Relaxed structures: P63mc PbI2(0001) [4H polytype] on P42/mnm MgF2(100)

4 cells of PbI2(0001) on 5 of MgF2(100), with [11-20] along [010]; the film is strained by +0.4% and −4.4% in the plane and +2.0% along its normal. The learned potential PET-MAD placed the film on the substrate, for up to three pairs of terminations. DFT then relaxed up to 6 Å on each side of the interface, with the rest of the substrate held and the rest of the film rigid, and the same atoms of each slab alone.

The interface (80 F, 32 I, 40 Mg and 16 Pb atoms), relaxed in r2SCAN+rVV10:
168
Lattice="0 4.5863 0 -15.1333 0 0 0 0 60.48" pbc="T T F"
F -12.108 1.638 6.939
F -9.081 1.638 6.939
F -6.054 1.638 6.939
F -3.028 1.638 6.939
F -0.001 1.638 6.939
Mg -13.621 2.237 7.921
Mg -10.594 2.237 7.921
Mg -7.567 2.237 7.921
Mg -4.541 2.237 7.921
Mg -1.514 2.237 7.921
F -12.107 3.308 8.768
F -9.08 3.308 8.768
F -6.054 3.308 8.768
F -3.027 3.308 8.768
F 0 3.308 8.768
F -13.621 0.953 9.381
F -10.594 0.953 9.381
F -7.567 0.953 9.381
F -4.541 0.953 9.381
F -1.514 0.953 9.381
Mg -12.107 0.003 10.259
Mg -9.081 0.003 10.259
Mg -6.054 0.003 10.259
Mg -3.027 0.003 10.259
Mg -0.001 0.003 10.259
F -13.62 3.659 11.148
F -10.594 3.659 11.148
F -7.567 3.659 11.148
F -4.54 3.659 11.148
F -1.514 3.659 11.148
F -12.107 1.375 11.669
F -9.08 1.375 11.669
F -6.053 1.375 11.669
F -3.027 1.375 11.669
F 0 1.375 11.669
Mg -13.62 2.293 12.569
Mg -10.593 2.293 12.569
Mg -7.567 2.293 12.569
Mg -4.54 2.293 12.569
Mg -1.513 2.293 12.569
F -12.107 3.198 13.474
F -9.08 3.198 13.474
F -6.053 3.198 13.474
F -3.027 3.198 13.474
F 0 3.198 13.474
F -13.62 0.905 13.957
F -10.593 0.905 13.957
F -7.567 0.905 13.957
F -4.54 0.905 13.957
F -1.513 0.905 13.957
Mg -12.107 0 14.862
Mg -9.08 0 14.862
Mg -6.053 0 14.862
Mg -3.027 0 14.862
Mg 0 0 14.862
F -13.62 3.682 15.767
F -10.593 3.682 15.767
F -7.567 3.682 15.767
F -4.54 3.682 15.767
F -1.513 3.682 15.767
F -12.107 1.388 16.25
F -9.08 1.388 16.25
F -6.053 1.388 16.25
F -3.027 1.388 16.25
F 0 1.388 16.25
Mg -13.62 2.293 17.155
Mg -10.593 2.293 17.155
Mg -7.567 2.293 17.155
Mg -4.54 2.293 17.155
Mg -1.513 2.293 17.155
F -12.107 3.198 18.06
F -9.08 3.198 18.06
F -6.053 3.198 18.06
F -3.027 3.198 18.06
F 0 3.198 18.06
F -13.62 0.905 18.544
F -10.593 0.905 18.544
F -7.567 0.905 18.544
F -4.54 0.905 18.544
F -1.513 0.905 18.544
Mg -12.107 0 19.448
Mg -9.08 0 19.448
Mg -6.053 0 19.448
Mg -3.027 0 19.448
Mg 0 0 19.448
F -13.62 3.66 20.338
F -10.592 3.662 20.34
F -7.565 3.663 20.347
F -4.542 3.663 20.347
F -1.515 3.662 20.34
F -12.107 1.36 20.882
F -9.077 1.362 20.884
F -6.053 1.364 20.884
F -3.03 1.362 20.884
F -0.001 1.36 20.881
Mg -13.62 2.302 21.763
Mg -10.591 2.302 21.764
Mg -7.563 2.3 21.774
Mg -4.543 2.3 21.775
Mg -1.516 2.302 21.764
F -12.107 3.264 22.613
F -9.077 3.259 22.628
F -6.054 3.258 22.647
F -3.029 3.259 22.628
F -0.001 3.264 22.613
F -13.621 1.034 23.266
F -10.594 1.033 23.262
F -7.563 1.024 23.273
F -4.544 1.024 23.273
F -1.513 1.032 23.262
Mg -15.128 4.533 24.081
Mg -12.114 4.533 24.08
Mg -9.08 4.535 24.09
Mg -6.053 4.529 24.126
Mg -3.027 4.535 24.091
F -13.621 3.852 25.013
F -10.603 3.886 25.018
F -1.505 3.887 25.022
F -7.58 3.895 25.066
F -4.527 3.894 25.065
I -13.624 1.118 27.988
I -6.055 1.099 28.003
I -9.834 3.35 28.112
I -2.33 3.351 28.119
Pb -14.835 3.392 29.926
Pb -7.253 3.379 29.949
Pb -11.067 1.075 30.012
Pb -3.514 1.077 30.041
I -8.476 1.089 31.882
I -0.894 1.104 31.878
I -12.284 3.361 31.925
I -4.712 3.361 31.967
I -13.433 1.08 35.251
I -5.867 1.08 35.251
I -9.65 3.373 35.251
I -2.083 3.373 35.251
Pb -8.438 1.082 37.182
Pb -0.871 1.082 37.182
Pb -12.221 3.375 37.182
Pb -4.654 3.375 37.182
I -10.999 1.081 39.115
I -3.432 1.081 39.115
I -14.782 3.374 39.115
I -7.216 3.374 39.115
I -13.541 1.08 42.453
I -5.974 1.08 42.453
I -9.757 3.373 42.453
I -2.191 3.373 42.453
Pb -10.97 1.08 44.386
Pb -3.403 1.08 44.386
Pb -14.753 3.373 44.386
Pb -7.187 3.373 44.386
I -8.41 1.08 46.318
I -0.843 1.08 46.318
I -12.193 3.373 46.318
I -4.627 3.373 46.318
I -13.379 1.087 49.65
I -5.813 1.087 49.65
I -9.596 3.381 49.65
I -2.029 3.381 49.65
Pb -8.384 1.083 51.578
Pb -0.817 1.083 51.578
Pb -12.167 3.376 51.578
Pb -4.6 3.376 51.578
I -10.95 1.073 53.513
I -3.384 1.073 53.513
I -14.734 3.366 53.513
I -7.167 3.366 53.513

The strained slab of P63mc PbI2(0001) [4H polytype] alone (32 I and 16 Pb atoms), relaxed in r2SCAN+rVV10:
48
Lattice="0 4.5863 0 -15.1333 0 0 0 0 40.32" pbc="T T F"
I -13.641 1.057 7.423
I -6.074 1.06 7.423
I -9.855 3.357 7.422
I -2.292 3.35 7.425
Pb -11.066 1.067 9.357
Pb -3.501 1.06 9.359
Pb -14.851 3.354 9.359
Pb -7.282 3.357 9.358
I -8.491 1.061 11.286
I -0.926 1.058 11.288
I -12.275 3.359 11.286
I -4.707 3.352 11.287
I -13.442 1.066 14.636
I -5.876 1.066 14.636
I -9.659 3.359 14.636
I -2.092 3.359 14.636
Pb -8.447 1.068 16.567
Pb -0.88 1.068 16.567
Pb -12.23 3.362 16.567
Pb -4.663 3.362 16.567
I -11.008 1.067 18.5
I -3.441 1.067 18.5
I -14.791 3.36 18.5
I -7.224 3.36 18.5
I -13.55 1.066 21.839
I -5.983 1.066 21.839
I -9.766 3.359 21.839
I -2.2 3.359 21.839
Pb -10.979 1.066 23.771
Pb -3.412 1.066 23.771
Pb -14.762 3.359 23.771
Pb -7.196 3.359 23.771
I -8.419 1.066 25.703
I -0.852 1.066 25.703
I -12.202 3.359 25.703
I -4.636 3.359 25.703
I -13.388 1.074 29.035
I -5.821 1.074 29.035
I -9.605 3.367 29.035
I -2.038 3.367 29.035
Pb -8.393 1.069 30.963
Pb -0.826 1.069 30.963
Pb -12.176 3.362 30.963
Pb -4.609 3.362 30.963
I -10.959 1.06 32.898
I -3.392 1.06 32.898
I -14.742 3.353 32.898
I -7.176 3.353 32.898
